Relaxed structures: Fddd Ag2SeO4(001) on P63/mmc InGaO3(0001)

2 cells of Ag2SeO4(001) on 6 of InGaO3(0001), with [100] along [01-10]; the film is strained by −3.4% and −4.1% in the plane and +3.9% along its normal. The learned potential PET-MAD placed the film on the substrate, for up to three pairs of terminations. DFT then relaxed up to 6 Å on each side of the interface, with the rest of the substrate held and the rest of the film rigid, and the same atoms of each slab alone.

The interface (28 Ag, 18 Ga, 18 In, 110 O and 14 Se atoms), relaxed in r2SCAN+rVV10:
188
Lattice="-4.9823 -2.8765 0 4.9823 -8.6296 0 0 0 56" pbc="T T F"
O 1.264 -8.862 6.803
O -0.396 -5.986 6.803
O -2.057 -3.109 6.803
Ga 0.373 -7.459 7.503
Ga -1.288 -4.582 7.503
Ga -2.949 -1.706 7.503
O 0.043 -7.645 9.285
O -1.617 -4.769 9.285
O -3.278 -1.892 9.285
O 3.28 -7.694 9.367
O 1.619 -4.818 9.367
O -0.042 -1.941 9.367
In 3.279 -5.777 10.323
In 1.618 -2.9 10.323
In -0.042 -0.024 10.323
In 1.691 -8.611 10.479
In 0.03 -5.734 10.479
In -1.631 -2.858 10.479
O 0.01 -9.581 11.41
O -1.651 -6.705 11.41
O -3.312 -3.828 11.41
O 3.31 -9.593 11.486
O 1.65 -6.716 11.486
O -0.011 -3.84 11.486
Ga 0 -9.588 13.404
O 1.661 -8.629 13.404
Ga -1.661 -6.712 13.404
Ga 1.661 -6.712 13.404
O 0 -5.753 13.404
O 3.321 -5.753 13.404
Ga -3.322 -3.835 13.404
Ga 0 -3.835 13.404
O -1.661 -2.876 13.404
O 1.661 -2.876 13.404
Ga -1.661 -0.959 13.404
O 0 0 13.404
O 0 -9.588 15.359
O -1.661 -6.712 15.359
O 1.661 -6.712 15.359
O -3.322 -3.835 15.359
O 0 -3.835 15.359
O -1.661 -0.959 15.359
In 1.661 -8.629 16.41
In 0 -5.753 16.41
In 3.321 -5.753 16.41
In -1.661 -2.876 16.41
In 1.661 -2.876 16.41
In 0 0 16.41
O 0 -7.671 17.462
O 3.322 -7.671 17.462
O -1.661 -4.794 17.462
O 1.661 -4.794 17.462
O -3.321 -1.918 17.462
O 0 -1.918 17.462
O 1.661 -8.629 19.417
Ga 0 -7.671 19.417
Ga 3.322 -7.671 19.417
O 0 -5.753 19.417
O 3.321 -5.753 19.417
Ga -1.661 -4.794 19.417
Ga 1.661 -4.794 19.417
O -1.661 -2.876 19.417
O 1.661 -2.876 19.417
Ga -3.321 -1.918 19.417
Ga 0 -1.918 19.417
O 0 0 19.417
O 3.33 -7.645 21.337
O 1.662 -4.8 21.328
O 0.017 -1.923 21.33
O 1.654 -10.548 21.391
O 0.005 -7.65 21.432
O -1.647 -4.809 21.423
In 4.962 -8.638 22.321
In 3.307 -5.757 22.33
In 1.637 -2.9 22.319
In 1.723 -8.587 22.511
In 0.037 -5.731 22.539
In -1.605 -2.85 22.499
O -1.608 -0.934 23.418
O 0.024 -9.593 23.514
O 1.729 -6.627 23.511
O -3.345 -3.847 23.48
O 0.075 -3.821 23.497
O -1.805 -6.784 23.582
Ga 2.476 -4.394 25.203
Ga -3.669 -3.958 25.249
Ga -0.175 -9.754 25.309
O 0.013 -11.474 25.884
O -3.087 -5.58 25.937
O -1.194 -8.394 25.964
O -2.184 -2.983 26.186
O 1.118 -5.238 26.379
O 1.521 -9.218 26.466
Ag -1.349 -5.002 27.273
Se -2.696 -1.829 27.283
Ag 0.023 -7.894 27.881
Se 1.632 -5.277 27.981
Ag 0.794 -2.215 27.968
O -1.363 -1.315 28.068
Ag 4.127 -7.674 28.282
O -2.156 -7.116 28.39
O 2.067 -6.809 28.394
O -3.656 -2.496 28.472
O 0.273 -4.828 28.836
O 0.111 -7.672 30.295
O -2.315 -5.341 30.317
O 0.074 -1.839 30.306
O 2.748 -8.422 30.421
Ag -2.053 -2.261 31.017
Ag -0.204 -10.801 31.226
Ag -1.978 -7.87 31.224
Ag -0.234 -5.11 31.214
Se 1.413 -7.96 31.282
Se -3.613 -5.06 31.282
O 1.076 -9.247 32.246
O 1.657 -6.632 32.247
O -3.325 -3.755 32.247
O 1.076 -3.494 32.246
O 4.151 -8.069 33.639
O -1.416 -7.809 33.645
O -0.831 -5.193 33.639
O -1.416 -2.056 33.645
Ag 0.509 -9.306 34.623
Ag 2.228 -6.572 34.62
Se -1.123 -6.499 34.625
Ag -2.755 -3.695 34.62
Ag 0.509 -3.553 34.623
Se -1.123 -0.746 34.625
O 2.599 -8.955 35.618
O 0.14 -6.915 35.617
O -2.383 -6.078 35.618
O 0.14 -1.162 35.617
O 0.136 -9.793 36.981
O 2.594 -6.082 36.986
O 0.136 -4.04 36.981
O -2.388 -3.205 36.986
Se -1.125 -9.377 37.976
Ag 2.221 -9.45 37.982
Ag -2.761 -6.573 37.982
Ag 0.508 -6.428 37.98
Ag -4.474 -3.552 37.98
Se -1.125 -3.624 37.976
O -0.834 -8.07 38.96
O 3.567 -7.809 38.959
O -1.415 -4.932 38.959
O -0.834 -2.317 38.96
O 1.66 -9.507 40.352
O 1.075 -6.371 40.358
O 1.66 -3.754 40.352
O -3.907 -3.494 40.358
Ag -0.264 -8.01 41.333
Ag 3 -7.867 41.336
Se 1.368 -5.061 41.338
Ag -1.982 -4.991 41.336
Ag -0.264 -2.257 41.333
Se -3.614 -2.184 41.338
O 0.108 -10.393 42.331
O 2.631 -5.477 42.33
O 0.108 -4.64 42.331
O -2.351 -2.601 42.33
O 2.627 -8.354 43.694
O 0.103 -7.52 43.699
O -2.355 -5.478 43.694
O 0.103 -1.767 43.699
Se 1.366 -7.94 44.671
Se -3.616 -5.063 44.671
Ag -0.345 -10.898 44.79
Ag -1.909 -7.86 44.788
Ag -0.345 -5.145 44.79
Ag -1.909 -2.107 44.788
O 1.038 -9.256 45.624
O 1.695 -6.628 45.631
O -3.287 -3.752 45.631
O 1.038 -3.503 45.624
O 4.013 -8.031 47.241
O -1.28 -7.849 47.246
O -0.969 -5.155 47.241
O -1.28 -2.096 47.246
Ag 0.6 -9.343 48.02
Ag 2.127 -6.519 48.025
Ag -2.855 -3.643 48.025
Ag 0.6 -3.59 48.02
Se -1.126 -6.499 48.228
Se -1.126 -0.746 48.228
O 2.513 -9.183 49.159
O 0.214 -6.688 49.163
O -2.469 -6.306 49.159
O 0.214 -0.935 49.163

The strained slab of Fddd Ag2SeO4(001) alone (28 Ag, 56 O and 14 Se atoms), relaxed in r2SCAN+rVV10:
98
Lattice="-4.9823 -2.8765 0 4.9823 -8.6296 0 0 0 35.84" pbc="T T F"
O 1.911 -9.573 6.752
O 0.879 -6.317 6.754
O 1.911 -3.82 6.752
O -4.103 -3.441 6.754
Se 1.394 -5.067 7.689
Se -3.588 -2.191 7.689
Ag 3 -7.989 7.886
Ag -0.216 -7.897 7.887
Ag -1.983 -5.112 7.886
Ag -0.216 -2.144 7.887
O 0.153 -10.266 8.666
O 2.633 -5.62 8.67
O 0.153 -4.513 8.666
O -2.349 -2.743 8.67
O 2.686 -8.343 10.261
O 0.105 -7.542 10.262
O -2.296 -5.467 10.261
O 0.105 -1.789 10.262
Ag -0.196 -10.821 11.123
Ag -1.994 -7.94 11.126
Ag -0.196 -5.068 11.123
Ag -1.994 -2.187 11.126
Se 1.396 -7.943 11.222
Se -3.586 -5.066 11.222
O 1.106 -9.251 12.185
O 1.687 -6.636 12.187
O -3.296 -3.759 12.187
O 1.106 -3.498 12.185
O 4.181 -8.073 13.579
O -1.386 -7.813 13.584
O -0.802 -5.197 13.579
O -1.386 -2.06 13.584
Ag 0.539 -9.31 14.562
Ag 2.257 -6.576 14.56
Se -1.094 -6.503 14.564
Ag -2.725 -3.699 14.56
Ag 0.539 -3.557 14.562
Se -1.094 -0.75 14.564
O 2.629 -8.959 15.557
O 0.169 -6.919 15.556
O -2.354 -6.082 15.557
O 0.169 -1.166 15.556
O 0.165 -9.797 16.92
O 2.623 -6.086 16.926
O 0.165 -4.044 16.92
O -2.359 -3.209 16.926
Ag 2.251 -9.454 17.921
Se -1.095 -9.381 17.916
Ag -2.731 -6.577 17.921
Ag 0.538 -6.432 17.919
Ag -4.445 -3.556 17.919
Se -1.095 -3.628 17.916
O -0.804 -8.074 18.9
O 3.597 -7.813 18.899
O -1.385 -4.936 18.899
O -0.804 -2.321 18.9
O 1.689 -9.511 20.292
O 1.105 -6.375 20.297
O 1.689 -3.758 20.292
O -3.878 -3.498 20.297
Ag -0.234 -8.014 21.273
Ag 3.03 -7.871 21.275
Se 1.397 -5.065 21.277
Ag -1.953 -4.995 21.275
Ag -0.234 -2.261 21.273
Se -3.585 -2.188 21.277
O 0.138 -10.397 22.271
O 2.66 -5.481 22.269
O 0.138 -4.644 22.271
O -2.322 -2.605 22.269
O 2.656 -8.358 23.634
O 0.132 -7.524 23.639
O -2.326 -5.482 23.634
O 0.132 -1.771 23.639
Se 1.396 -7.944 24.61
Se -3.587 -5.067 24.61
Ag -0.316 -10.902 24.73
Ag -1.879 -7.864 24.728
Ag -0.316 -5.149 24.73
Ag -1.879 -2.111 24.728
O 1.068 -9.26 25.564
O 1.725 -6.632 25.57
O -3.258 -3.756 25.57
O 1.068 -3.507 25.564
O 4.043 -8.035 27.18
O -1.25 -7.853 27.186
O -0.939 -5.159 27.18
O -1.25 -2.1 27.186
Ag 0.629 -9.347 27.96
Ag 2.157 -6.523 27.964
Ag -2.826 -3.647 27.964
Ag 0.629 -3.594 27.96
Se -1.097 -6.503 28.167
Se -1.097 -0.75 28.167
O 2.543 -9.187 29.099
O 0.244 -6.692 29.102
O -2.44 -6.31 29.099
O 0.244 -0.939 29.102
